Relaxed structures from a DFT study of gaseous Te2; name: ditellurium

They can include metastable forms and fragments. An ion may have rearranged or come apart. Learned potentials proposed many of the starting structures.

The neutral form of the molecule with SMILES [Te][Te] (2 Te atoms, triplet), relaxed in ωB97X-D3(BJ):
2
pbc="F F F"
Te 1.248 -0.005 -0.064
Te -1.248 0.005 0.064

The cation of the molecule with SMILES [Te][Te] (2 Te atoms, charge +1, doublet), relaxed in ωB97X-D3(BJ):
2
pbc="F F F"
Te 1.215 -0.021 -0.056
Te -1.215 0.021 0.056

The anion of the molecule with SMILES [Te][Te] (2 Te atoms, charge -1, doublet), relaxed in ωB97X-D3(BJ):
2
pbc="F F F"
Te 1.299 -0.006 -0.06
Te -1.299 0.006 0.06
